Relaxed structures from a DFT study of O at the (20-21)[1-210] symmetric tilt grain boundary in hcp Ru

They can include metastable forms and reference structures, such as a clean host or a free molecule. Learned potentials proposed many of the starting structures, and made any amorphous part.

A periodic cell (ORu131), relaxed in r2SCAN with the first 18 atoms held:
132
Lattice="8.1123 0 0 -4.0562 8.8405 0 0 0 25.0707" pbc="T T T"
Ru 1.352 1.648 0
Ru 4.056 1.648 0
Ru 6.76 1.648 0
Ru -1.352 8.221 0
Ru 1.352 8.221 0
Ru 4.056 8.221 0
Ru -1.352 4.112 1.175
Ru 1.352 4.112 1.175
Ru 4.056 4.112 1.175
Ru -2.704 6.351 1.331
Ru 0 6.351 1.331
Ru 2.704 6.351 1.331
Ru -2.704 6.351 23.74
Ru 0 6.351 23.74
Ru 2.704 6.351 23.74
Ru -1.352 4.112 23.895
Ru 1.352 4.112 23.895
Ru 4.056 4.112 23.895
Ru 1.349 0.002 2.206
Ru 4.053 0 2.209
Ru 6.758 0.001 2.206
Ru -0.002 2.243 2.362
Ru 2.705 2.246 2.372
Ru 5.41 2.244 2.365
Ru 0.004 4.708 3.39
Ru 2.703 4.71 3.392
Ru 5.409 4.709 3.393
Ru -1.352 6.989 3.518
Ru 1.348 6.987 3.521
Ru 4.057 6.99 3.522
Ru 0 0.606 4.485
Ru 2.703 0.604 4.486
Ru 5.408 0.603 4.486
Ru 1.365 2.86 4.672
Ru 4.06 2.858 4.657
Ru 6.77 2.865 4.687
Ru 1.325 5.347 5.624
Ru 4.056 5.343 5.613
Ru -1.361 5.352 5.619
Ru -2.706 7.594 5.81
Ru 0.004 7.604 5.809
Ru 2.705 7.597 5.806
Ru 1.335 1.219 6.743
Ru 4.048 1.222 6.726
Ru 6.754 1.206 6.733
Ru -0.025 3.473 6.907
Ru 2.686 3.468 6.919
Ru 5.429 3.471 6.918
Ru -2.692 5.972 7.869
Ru -0.009 5.989 7.898
Ru 2.67 5.984 7.902
Ru -1.351 8.215 8.056
Ru 1.352 8.207 8.064
Ru 4.059 8.212 8.064
O 2.148 4.207 8.705
Ru -0.011 1.81 9.033
Ru 2.707 1.776 9.035
Ru 5.414 1.842 9.012
Ru 4.104 4.109 9.145
Ru -1.335 4.118 9.155
Ru -1.344 6.566 10.173
Ru 1.337 6.637 10.174
Ru 4.039 6.588 10.198
Ru -2.709 8.837 10.338
Ru -0.007 8.837 10.338
Ru 2.712 8.837 10.333
Ru 1.339 2.512 11.162
Ru 4.043 2.478 11.201
Ru 6.757 2.483 11.191
Ru 0.071 4.687 11.314
Ru 2.649 4.682 11.354
Ru 5.41 4.728 11.361
Ru 0.007 0.632 12.533
Ru 2.696 0.63 12.535
Ru 5.403 0.621 12.539
Ru -2.709 7.194 12.535
Ru -0.013 7.206 12.528
Ru 2.703 7.217 12.528
Ru -0.013 4.748 13.678
Ru 5.406 4.738 13.708
Ru 2.711 4.753 13.681
Ru 1.346 2.505 13.847
Ru 4.048 2.5 13.859
Ru 6.755 2.5 13.854
Ru 1.35 0.004 14.736
Ru 4.054 0.008 14.739
Ru 6.759 0.007 14.739
Ru -1.356 6.605 14.901
Ru 1.347 6.604 14.889
Ru 4.055 6.606 14.902
Ru -1.352 4.135 15.914
Ru 1.349 4.136 15.893
Ru 4.05 4.134 15.919
Ru -0.003 1.859 16.05
Ru 5.406 1.858 16.047
Ru 2.699 1.858 16.051
Ru -1.354 8.237 17.016
Ru 1.35 8.237 17.011
Ru 4.054 8.237 17.015
Ru -2.707 5.985 17.19
Ru -0.001 5.984 17.188
Ru 2.698 5.985 17.187
Ru 0 3.496 18.146
Ru 2.704 3.497 18.146
Ru 5.409 3.497 18.146
Ru 1.348 1.238 18.336
Ru 4.052 1.236 18.334
Ru 6.756 1.237 18.334
Ru -2.704 7.617 19.262
Ru 0 7.618 19.262
Ru 2.704 7.617 19.262
Ru -1.355 5.358 19.449
Ru 1.348 5.356 19.449
Ru 4.052 5.358 19.449
Ru 1.351 2.868 20.407
Ru 4.055 2.869 20.405
Ru 6.76 2.869 20.405
Ru -0.003 0.616 20.585
Ru 2.702 0.617 20.584
Ru 5.406 0.617 20.585
Ru -1.353 6.998 21.55
Ru 4.054 6.996 21.55
Ru 1.351 6.997 21.55
Ru -0.002 4.717 21.679
Ru 2.702 4.718 21.679
Ru 5.407 4.716 21.68
Ru -0.001 2.25 22.699
Ru 2.703 2.25 22.699
Ru 5.407 2.249 22.7
Ru 1.35 0.005 22.865
Ru 4.054 0.005 22.865
Ru 6.758 0.005 22.865

A periodic cell (ORu131), relaxed in r2SCAN with the first 18 atoms held:
132
Lattice="8.1123 0 0 -4.0562 8.8405 0 0 0 25.0707" pbc="T T T"
Ru 1.352 1.648 0
Ru 4.056 1.648 0
Ru 6.76 1.648 0
Ru -1.352 8.221 0
Ru 1.352 8.221 0
Ru 4.056 8.221 0
Ru -1.352 4.112 1.175
Ru 1.352 4.112 1.175
Ru 4.056 4.112 1.175
Ru -2.704 6.351 1.331
Ru 0 6.351 1.331
Ru 2.704 6.351 1.331
Ru -2.704 6.351 23.74
Ru 0 6.351 23.74
Ru 2.704 6.351 23.74
Ru -1.352 4.112 23.895
Ru 1.352 4.112 23.895
Ru 4.056 4.112 23.895
Ru 1.348 0.006 2.205
Ru 4.053 0.006 2.206
Ru 6.758 0.006 2.205
Ru 0 2.251 2.371
Ru 2.703 2.251 2.374
Ru 5.409 2.252 2.375
Ru -0.001 4.718 3.391
Ru 2.703 4.719 3.394
Ru 5.407 4.719 3.394
Ru -1.352 7 3.522
Ru 1.351 7.001 3.522
Ru 4.056 7.001 3.522
Ru -0.003 0.621 4.489
Ru 2.703 0.621 4.489
Ru 5.404 0.621 4.488
Ru 1.357 2.871 4.669
Ru 4.056 2.87 4.668
Ru 6.756 2.871 4.668
Ru -1.352 5.365 5.619
Ru 1.345 5.365 5.619
Ru 4.053 5.359 5.625
Ru -2.701 7.623 5.808
Ru 0.001 7.62 5.813
Ru 2.702 7.624 5.808
Ru 1.347 1.243 6.741
Ru 4.053 1.24 6.743
Ru 6.759 1.242 6.743
Ru 0.001 3.502 6.921
Ru 2.69 3.51 6.943
Ru 5.424 3.511 6.943
Ru -2.706 5.996 7.875
Ru -0.002 5.983 7.898
Ru 2.701 5.996 7.875
Ru -1.351 8.234 8.071
Ru 1.351 8.234 8.071
Ru 4.057 8.232 8.053
Ru -0.003 1.879 9.014
Ru 2.705 1.859 9.028
Ru 5.402 1.858 9.028
Ru 4.055 4.129 9.141
Ru -1.361 4.151 9.154
Ru 1.36 4.151 9.153
Ru 4.053 6.628 10.142
Ru -1.342 6.612 10.194
Ru 1.336 6.612 10.193
Ru 1.359 0.024 10.333
Ru 6.753 0.024 10.334
Ru 0 8.83 10.347
Ru 1.369 2.501 11.238
Ru 4.051 2.494 11.212
Ru 6.735 2.501 11.238
Ru 2.76 4.771 11.337
Ru 5.349 4.771 11.336
O -0.003 3.861 11.738
Ru -0.001 0.595 12.546
Ru 2.698 0.617 12.536
Ru 5.411 0.618 12.537
Ru -2.705 7.178 12.527
Ru -0.004 7.184 12.515
Ru 2.694 7.179 12.527
Ru 0 4.676 13.586
Ru 2.716 4.701 13.68
Ru 5.395 4.702 13.682
Ru 1.361 2.452 13.889
Ru 4.052 2.467 13.874
Ru 6.745 2.454 13.888
Ru -2.703 8.803 14.738
Ru -0.001 8.813 14.731
Ru 2.701 8.803 14.738
Ru -1.337 6.553 14.863
Ru 1.333 6.555 14.862
Ru 4.054 6.56 14.893
Ru -1.341 4.12 15.886
Ru 1.338 4.12 15.885
Ru 4.055 4.11 15.923
Ru -0.002 1.824 16.051
Ru 2.7 1.835 16.051
Ru 5.409 1.834 16.051
Ru -1.351 8.211 17.003
Ru 1.349 8.211 17.003
Ru 4.056 8.206 17.013
Ru -2.702 5.959 17.182
Ru -0.003 5.963 17.179
Ru 2.697 5.959 17.182
Ru 0 3.474 18.138
Ru 2.703 3.476 18.142
Ru 5.411 3.475 18.142
Ru 1.349 1.214 18.334
Ru 4.053 1.214 18.335
Ru 6.758 1.215 18.334
Ru -2.703 7.598 19.259
Ru 0.001 7.598 19.259
Ru 2.703 7.598 19.259
Ru -1.354 5.34 19.445
Ru 1.348 5.34 19.445
Ru 4.053 5.341 19.442
Ru 1.351 2.855 20.402
Ru 4.056 2.855 20.403
Ru 6.762 2.855 20.402
Ru -0.002 0.603 20.584
Ru 2.702 0.604 20.582
Ru 5.407 0.605 20.583
Ru -1.353 6.987 21.548
Ru 1.351 6.988 21.547
Ru 4.055 6.986 21.546
Ru -0.001 4.708 21.677
Ru 2.703 4.708 21.676
Ru 5.408 4.708 21.676
Ru -0.001 2.244 22.701
Ru 2.703 2.245 22.699
Ru 5.408 2.244 22.7
Ru 1.349 0 22.861
Ru 4.054 -0.001 22.863
Ru 2.702 8.84 22.862

A slab (ORu132), relaxed in r2SCAN with the first 18 atoms held:
133
Lattice="8.1123 0 0 -4.0562 8.8405 0 0 0 36.81" pbc="T T F"
Ru -2.703 6.355 17.641
Ru 0.001 6.355 17.641
Ru 2.705 6.355 17.641
Ru -1.351 4.115 17.792
Ru 1.353 4.115 17.792
Ru 4.057 4.115 17.792
Ru 1.353 1.653 18.969
Ru 4.057 1.653 18.969
Ru 6.761 1.653 18.969
Ru -1.351 8.226 18.97
Ru 1.353 8.226 18.97
Ru 4.057 8.226 18.97
Ru -1.351 4.113 20.148
Ru 1.353 4.113 20.148
Ru 4.057 4.113 20.148
Ru -2.703 6.352 20.296
Ru 0.001 6.352 20.296
Ru 2.705 6.352 20.296
Ru 0.001 0.598 6.502
Ru 2.705 0.598 6.502
Ru 5.409 0.598 6.502
Ru -2.706 7.225 6.694
Ru -0.001 7.225 6.694
Ru 2.703 7.225 6.694
Ru 0.003 4.716 7.568
Ru 2.707 4.716 7.568
Ru 5.411 4.716 7.568
Ru 1.355 2.495 7.721
Ru 4.06 2.494 7.722
Ru 6.764 2.495 7.722
Ru -2.704 8.827 8.64
Ru 0 8.827 8.64
Ru 2.704 8.827 8.64
Ru -1.353 6.586 8.838
Ru 1.351 6.586 8.838
Ru 4.055 6.586 8.838
Ru -1.351 4.137 9.763
Ru 1.353 4.137 9.763
Ru 4.057 4.137 9.763
Ru 0 1.867 9.946
Ru 2.704 1.867 9.946
Ru 5.409 1.867 9.946
Ru -1.351 8.228 10.924
Ru 1.353 8.228 10.924
Ru 4.057 8.228 10.924
Ru -2.704 5.963 11.106
Ru 0 5.963 11.106
Ru 2.705 5.963 11.106
Ru 0.002 3.49 12.049
Ru 2.706 3.49 12.049
Ru 5.41 3.49 12.049
Ru 1.351 1.236 12.228
Ru 4.055 1.236 12.228
Ru 6.76 1.236 12.228
Ru -2.703 7.614 13.176
Ru 0.001 7.614 13.176
Ru 2.705 7.614 13.176
Ru -1.354 5.353 13.356
Ru 1.35 5.353 13.356
Ru 4.054 5.353 13.356
Ru 1.353 2.867 14.298
Ru 4.057 2.868 14.298
Ru 6.761 2.868 14.298
Ru 0 0.617 14.487
Ru 2.704 0.617 14.487
Ru 5.408 0.617 14.487
Ru -1.352 6.998 15.449
Ru 1.352 6.998 15.449
Ru 4.056 6.998 15.449
Ru 0.001 4.715 15.584
Ru 2.705 4.715 15.584
Ru 5.409 4.715 15.584
Ru 0 2.251 16.598
Ru 2.704 2.252 16.598
Ru 5.409 2.251 16.598
Ru 1.351 0.008 16.763
Ru 4.055 0.008 16.763
Ru 6.759 0.008 16.763
Ru 1.351 0.004 21.172
Ru 4.054 0.005 21.171
Ru 6.76 0.004 21.171
Ru 0.001 2.249 21.341
Ru 2.703 2.249 21.341
Ru 5.408 2.249 21.343
Ru 0.001 4.718 22.357
Ru 2.704 4.718 22.357
Ru 5.409 4.721 22.357
Ru -1.352 6.996 22.49
Ru 1.352 6.998 22.491
Ru 4.057 6.996 22.491
Ru 0 0.612 23.451
Ru 2.704 0.612 23.451
Ru 5.408 0.61 23.455
Ru 1.354 2.865 23.626
Ru 4.058 2.865 23.627
Ru 6.761 2.865 23.627
Ru 4.053 5.35 24.589
Ru -1.352 5.35 24.588
Ru 1.351 5.351 24.588
Ru -2.703 7.607 24.769
Ru 0 7.604 24.77
Ru 2.707 7.603 24.77
Ru 1.351 1.233 25.696
Ru 4.056 1.228 25.688
Ru 6.759 1.229 25.688
Ru 0.002 3.496 25.891
Ru 2.704 3.497 25.89
Ru 5.409 3.492 25.869
Ru -2.703 5.972 26.866
Ru 0.005 5.971 26.874
Ru 2.7 5.972 26.874
Ru -1.355 8.249 27.043
Ru 1.353 8.247 27.036
Ru 4.062 8.248 27.043
Ru -0.001 1.866 27.978
Ru 2.704 1.866 27.977
Ru 5.407 1.852 27.96
Ru -1.343 4.099 28.164
Ru 1.353 4.095 28.152
Ru 4.05 4.1 28.163
Ru -1.359 6.598 29.102
Ru 1.352 6.612 29.088
Ru 4.065 6.599 29.103
Ru 1.355 0.01 29.234
Ru 0 8.814 29.239
Ru 2.711 8.812 29.239
Ru 1.35 2.456 30.144
Ru 4.11 2.463 30.094
Ru 6.704 2.463 30.095
Ru 5.409 4.721 30.294
Ru -0.058 4.707 30.374
Ru 2.762 4.707 30.372
O 1.353 3.931 31.545

A slab (ORu132), relaxed in r2SCAN with the first 18 atoms held:
133
Lattice="8.1123 0 0 -4.0562 8.8405 0 0 0 36.81" pbc="T T F"
Ru -2.703 6.355 17.641
Ru 0.001 6.355 17.641
Ru 2.705 6.355 17.641
Ru -1.351 4.115 17.792
Ru 1.353 4.115 17.792
Ru 4.057 4.115 17.792
Ru 1.353 1.653 18.969
Ru 4.057 1.653 18.969
Ru 6.761 1.653 18.969
Ru -1.351 8.226 18.97
Ru 1.353 8.226 18.97
Ru 4.057 8.226 18.97
Ru -1.351 4.113 20.148
Ru 1.353 4.113 20.148
Ru 4.057 4.113 20.148
Ru -2.703 6.352 20.296
Ru 0.001 6.352 20.296
Ru 2.705 6.352 20.296
Ru 0.001 0.597 6.503
Ru 2.705 0.597 6.503
Ru 5.409 0.597 6.503
Ru -2.706 7.224 6.694
Ru -0.001 7.225 6.694
Ru 2.703 7.224 6.694
Ru 0.002 4.715 7.569
Ru 2.707 4.715 7.569
Ru 5.411 4.715 7.569
Ru 1.356 2.494 7.722
Ru 4.06 2.494 7.722
Ru 6.764 2.494 7.722
Ru -2.704 8.826 8.64
Ru 0 8.826 8.64
Ru 2.705 8.826 8.64
Ru -1.353 6.585 8.838
Ru 1.351 6.585 8.838
Ru 4.055 6.585 8.838
Ru -1.351 4.136 9.763
Ru 1.353 4.136 9.763
Ru 4.057 4.136 9.763
Ru 0 1.866 9.947
Ru 2.704 1.866 9.947
Ru 5.409 1.866 9.947
Ru -1.351 8.227 10.925
Ru 1.353 8.227 10.925
Ru 4.057 8.227 10.925
Ru -2.704 5.962 11.106
Ru 0 5.962 11.106
Ru 2.705 5.962 11.106
Ru 0.002 3.49 12.049
Ru 2.706 3.49 12.049
Ru 5.41 3.49 12.049
Ru 1.351 1.236 12.228
Ru 4.055 1.235 12.228
Ru 6.759 1.236 12.228
Ru -2.703 7.614 13.177
Ru 0.001 7.614 13.176
Ru 2.705 7.614 13.177
Ru -1.354 5.352 13.357
Ru 1.35 5.352 13.357
Ru 4.054 5.353 13.357
Ru 1.353 2.867 14.298
Ru 4.057 2.867 14.298
Ru 6.761 2.867 14.298
Ru 0 0.617 14.487
Ru 2.704 0.617 14.487
Ru 5.408 0.617 14.487
Ru -1.352 6.998 15.449
Ru 1.352 6.998 15.449
Ru 4.056 6.998 15.45
Ru 0.001 4.715 15.584
Ru 2.705 4.715 15.584
Ru 5.409 4.715 15.584
Ru 0 2.252 16.598
Ru 2.704 2.251 16.598
Ru 5.409 2.251 16.598
Ru 1.351 0.008 16.763
Ru 4.055 0.008 16.763
Ru 6.759 0.008 16.763
Ru 1.349 0.004 21.171
Ru 4.055 0.005 21.174
Ru 6.761 0.004 21.171
Ru 0 2.248 21.34
Ru 2.703 2.249 21.341
Ru 5.409 2.249 21.341
Ru 0.001 4.717 22.356
Ru 2.704 4.717 22.356
Ru 5.41 4.717 22.355
Ru -1.352 6.996 22.491
Ru 1.353 6.996 22.492
Ru 4.057 6.997 22.492
Ru 2.706 0.609 23.45
Ru 5.406 0.609 23.45
Ru -0.001 0.612 23.45
Ru 1.354 2.863 23.627
Ru 4.058 2.864 23.622
Ru 6.761 2.863 23.628
Ru -1.353 5.35 24.588
Ru 1.35 5.35 24.587
Ru 4.055 5.352 24.588
Ru -2.703 7.607 24.77
Ru 0.002 7.601 24.772
Ru 2.705 7.607 24.77
Ru 1.35 1.235 25.703
Ru 4.055 1.228 25.684
Ru 6.761 1.235 25.703
Ru 0.001 3.494 25.892
Ru 2.703 3.495 25.874
Ru 5.411 3.495 25.873
Ru -2.699 5.974 26.866
Ru 0 5.966 26.879
Ru 2.7 5.974 26.866
Ru -1.353 8.243 27.048
Ru 1.355 8.242 27.048
Ru 4.057 8.252 27.046
Ru 2.717 1.854 27.95
Ru -0.001 1.861 27.966
Ru 5.394 1.854 27.95
Ru -1.364 4.086 28.168
Ru 1.365 4.085 28.168
Ru 4.057 4.096 28.153
Ru -1.345 6.587 29.091
Ru 1.347 6.588 29.091
Ru 4.058 6.621 29.091
Ru 1.358 0.008 29.238
Ru 6.757 0.006 29.237
Ru 0.002 8.826 29.234
Ru 4.055 2.499 30.094
Ru 1.361 2.475 30.19
Ru 6.745 2.475 30.19
Ru 0 4.676 30.314
Ru 2.757 4.739 30.29
Ru 5.357 4.741 30.29
O -0.002 3.078 31.544

A slab (ORu132), relaxed in r2SCAN with the first 18 atoms held:
133
Lattice="8.1123 0 0 -4.0562 8.8405 0 0 0 36.81" pbc="T T F"
Ru -2.703 6.355 17.641
Ru 0.001 6.355 17.641
Ru 2.705 6.355 17.641
Ru -1.351 4.115 17.792
Ru 1.353 4.115 17.792
Ru 4.057 4.115 17.792
Ru 1.353 1.653 18.969
Ru 4.057 1.653 18.969
Ru 6.761 1.653 18.969
Ru -1.351 8.226 18.97
Ru 1.353 8.226 18.97
Ru 4.057 8.226 18.97
Ru -1.351 4.113 20.148
Ru 1.353 4.113 20.148
Ru 4.057 4.113 20.148
Ru -2.703 6.352 20.296
Ru 0.001 6.352 20.296
Ru 2.705 6.352 20.296
Ru 0.001 0.594 6.501
Ru 2.705 0.594 6.501
Ru 5.409 0.594 6.501
Ru -2.706 7.221 6.693
Ru -0.002 7.221 6.693
Ru 2.702 7.221 6.693
Ru 0.002 4.712 7.567
Ru 2.706 4.712 7.567
Ru 5.41 4.712 7.567
Ru 1.355 2.491 7.72
Ru 4.059 2.491 7.72
Ru 6.764 2.491 7.72
Ru -2.704 8.823 8.639
Ru 0 8.823 8.639
Ru 2.704 8.823 8.639
Ru -1.354 6.582 8.837
Ru 1.351 6.582 8.837
Ru 4.055 6.582 8.837
Ru -1.352 4.133 9.762
Ru 1.353 4.133 9.762
Ru 4.057 4.133 9.762
Ru 0 1.863 9.945
Ru 2.704 1.863 9.945
Ru 5.408 1.863 9.945
Ru -1.351 8.225 10.923
Ru 1.353 8.225 10.923
Ru 4.057 8.225 10.923
Ru -2.704 5.96 11.105
Ru 0 5.96 11.105
Ru 2.704 5.96 11.105
Ru 0.001 3.488 12.048
Ru 2.706 3.488 12.048
Ru 5.41 3.488 12.048
Ru 1.351 1.233 12.227
Ru 4.055 1.233 12.227
Ru 6.759 1.233 12.227
Ru -2.703 7.612 13.176
Ru 0.001 7.612 13.176
Ru 2.705 7.612 13.176
Ru -1.354 5.351 13.356
Ru 1.35 5.351 13.356
Ru 4.054 5.351 13.356
Ru 1.353 2.865 14.298
Ru 4.057 2.865 14.297
Ru 6.761 2.865 14.297
Ru 0 0.616 14.487
Ru 2.704 0.615 14.487
Ru 5.408 0.616 14.487
Ru -1.352 6.997 15.448
Ru 1.352 6.997 15.449
Ru 4.056 6.997 15.448
Ru 0.001 4.714 15.583
Ru 2.705 4.714 15.583
Ru 5.409 4.714 15.583
Ru 0 2.251 16.598
Ru 2.705 2.251 16.598
Ru 5.409 2.251 16.598
Ru 1.351 0.007 16.762
Ru 4.055 0.007 16.762
Ru 6.759 0.007 16.762
Ru 1.351 0.003 21.173
Ru 4.055 0.005 21.17
Ru 6.76 0.005 21.17
Ru 0.001 2.248 21.342
Ru 2.704 2.248 21.342
Ru 5.408 2.25 21.344
Ru 0.002 4.718 22.356
Ru 2.704 4.717 22.356
Ru 5.409 4.721 22.358
Ru -1.35 6.997 22.492
Ru 1.352 6.996 22.491
Ru 4.055 6.997 22.493
Ru -0.002 0.61 23.452
Ru 2.705 0.61 23.452
Ru 5.408 0.609 23.454
Ru 1.353 2.863 23.625
Ru 4.059 2.866 23.626
Ru 6.761 2.866 23.626
Ru -1.354 5.351 24.588
Ru 1.351 5.351 24.588
Ru 4.056 5.35 24.587
Ru -2.703 7.601 24.767
Ru 0.004 7.604 24.773
Ru 2.704 7.604 24.773
Ru 1.351 1.228 25.691
Ru 4.055 1.234 25.692
Ru 6.759 1.234 25.692
Ru 0.001 3.499 25.883
Ru 2.704 3.499 25.884
Ru 5.409 3.497 25.87
Ru -2.704 5.968 26.869
Ru 0.006 5.969 26.887
Ru 2.698 5.969 26.887
Ru -1.349 8.245 27.034
Ru 4.054 8.245 27.035
Ru 1.353 8.236 27.062
Ru -0.002 1.852 27.957
Ru 2.705 1.852 27.956
Ru 5.408 1.852 27.967
Ru 1.353 4.068 28.149
Ru -1.349 4.087 28.173
Ru 4.055 4.087 28.172
Ru -1.378 6.611 29.084
Ru 1.352 6.605 29.128
Ru 4.084 6.612 29.085
Ru -2.702 8.821 29.224
Ru -0.018 8.835 29.235
Ru 2.725 8.835 29.236
Ru 1.351 2.448 30.102
Ru 4.057 2.485 30.126
Ru 6.755 2.484 30.126
Ru 5.409 4.684 30.303
Ru -0.01 4.676 30.352
Ru 2.719 4.681 30.352
O 1.352 5.939 31.077

A slab (ORu132), relaxed in r2SCAN with the first 18 atoms held:
133
Lattice="8.1123 0 0 -4.0562 8.8405 0 0 0 36.81" pbc="T T F"
Ru -2.703 6.355 17.641
Ru 0.001 6.355 17.641
Ru 2.705 6.355 17.641
Ru -1.351 4.115 17.792
Ru 1.353 4.115 17.792
Ru 4.057 4.115 17.792
Ru 1.353 1.653 18.969
Ru 4.057 1.653 18.969
Ru 6.761 1.653 18.969
Ru -1.351 8.226 18.97
Ru 1.353 8.226 18.97
Ru 4.057 8.226 18.97
Ru -1.351 4.113 20.148
Ru 1.353 4.113 20.148
Ru 4.057 4.113 20.148
Ru -2.703 6.352 20.296
Ru 0.001 6.352 20.296
Ru 2.705 6.352 20.296
Ru 0.001 0.596 6.503
Ru 2.705 0.596 6.503
Ru 5.409 0.596 6.503
Ru -2.705 7.224 6.695
Ru -0.001 7.224 6.695
Ru 2.703 7.224 6.695
Ru 0.003 4.715 7.569
Ru 2.707 4.715 7.569
Ru 5.411 4.715 7.569
Ru 1.356 2.493 7.722
Ru 4.06 2.493 7.722
Ru 6.764 2.493 7.722
Ru -2.703 8.826 8.641
Ru 0.001 8.826 8.641
Ru 2.705 8.826 8.641
Ru -1.353 6.585 8.839
Ru 1.351 6.585 8.839
Ru 4.055 6.585 8.839
Ru -1.351 4.136 9.764
Ru 1.353 4.136 9.764
Ru 4.057 4.136 9.764
Ru 0.001 1.866 9.947
Ru 2.705 1.866 9.947
Ru 5.409 1.866 9.947
Ru -1.351 8.227 10.925
Ru 1.353 8.227 10.925
Ru 4.058 8.227 10.925
Ru -2.703 5.962 11.107
Ru 0.001 5.962 11.106
Ru 2.705 5.962 11.106
Ru 0.002 3.489 12.049
Ru 2.706 3.489 12.049
Ru 5.41 3.489 12.049
Ru 1.351 1.235 12.229
Ru 4.056 1.235 12.228
Ru 6.76 1.235 12.228
Ru -2.703 7.614 13.177
Ru 0.001 7.614 13.177
Ru 2.705 7.614 13.177
Ru -1.354 5.352 13.357
Ru 1.35 5.352 13.357
Ru 4.054 5.352 13.357
Ru 1.353 2.867 14.298
Ru 4.057 2.867 14.298
Ru 6.761 2.867 14.298
Ru 0 0.617 14.487
Ru 2.704 0.617 14.487
Ru 5.408 0.617 14.487
Ru -1.352 6.998 15.449
Ru 1.352 6.998 15.449
Ru 4.056 6.998 15.449
Ru 0.001 4.715 15.584
Ru 2.705 4.715 15.584
Ru 5.409 4.715 15.584
Ru 0 2.251 16.598
Ru 2.705 2.251 16.598
Ru 5.409 2.251 16.599
Ru 1.351 0.008 16.763
Ru 4.055 0.008 16.763
Ru 6.759 0.008 16.763
Ru 1.351 0.005 21.171
Ru 4.055 0.006 21.17
Ru 6.759 0.006 21.17
Ru 0.001 2.249 21.342
Ru 2.703 2.249 21.342
Ru 5.408 2.251 21.345
Ru 0.001 4.719 22.356
Ru 2.704 4.718 22.357
Ru 5.409 4.721 22.357
Ru -1.352 6.997 22.49
Ru 1.352 6.998 22.49
Ru 4.056 6.997 22.49
Ru 0 0.612 23.453
Ru 2.704 0.611 23.453
Ru 5.408 0.61 23.453
Ru 1.353 2.864 23.625
Ru 4.058 2.864 23.625
Ru 6.761 2.865 23.625
Ru -1.351 5.35 24.585
Ru 1.351 5.352 24.585
Ru 4.053 5.351 24.585
Ru -2.703 7.605 24.768
Ru 0 7.607 24.767
Ru 2.706 7.608 24.767
Ru 1.351 1.23 25.695
Ru 4.055 1.231 25.691
Ru 6.76 1.231 25.692
Ru 0.008 3.498 25.892
Ru 2.698 3.498 25.892
Ru 5.409 3.494 25.873
Ru -2.704 5.973 26.866
Ru 0.004 5.97 26.872
Ru 2.701 5.97 26.872
Ru -1.354 8.243 27.047
Ru 1.353 8.25 27.042
Ru 4.06 8.243 27.047
Ru 0 1.86 27.972
Ru 2.704 1.859 27.972
Ru 5.407 1.865 27.963
Ru -1.355 4.094 28.134
Ru 4.06 4.094 28.133
Ru 1.353 4.096 28.168
Ru -1.338 6.569 29.101
Ru 1.353 6.625 29.062
Ru 4.045 6.57 29.1
Ru -2.701 8.819 29.229
Ru 0.003 8.827 29.232
Ru 2.708 8.825 29.231
Ru 1.351 2.443 30.105
Ru 4.058 2.525 30.099
Ru 6.756 2.525 30.1
Ru 5.409 4.716 30.307
Ru -0.039 4.72 30.445
Ru 2.743 4.72 30.444
O 1.352 4.998 31.694
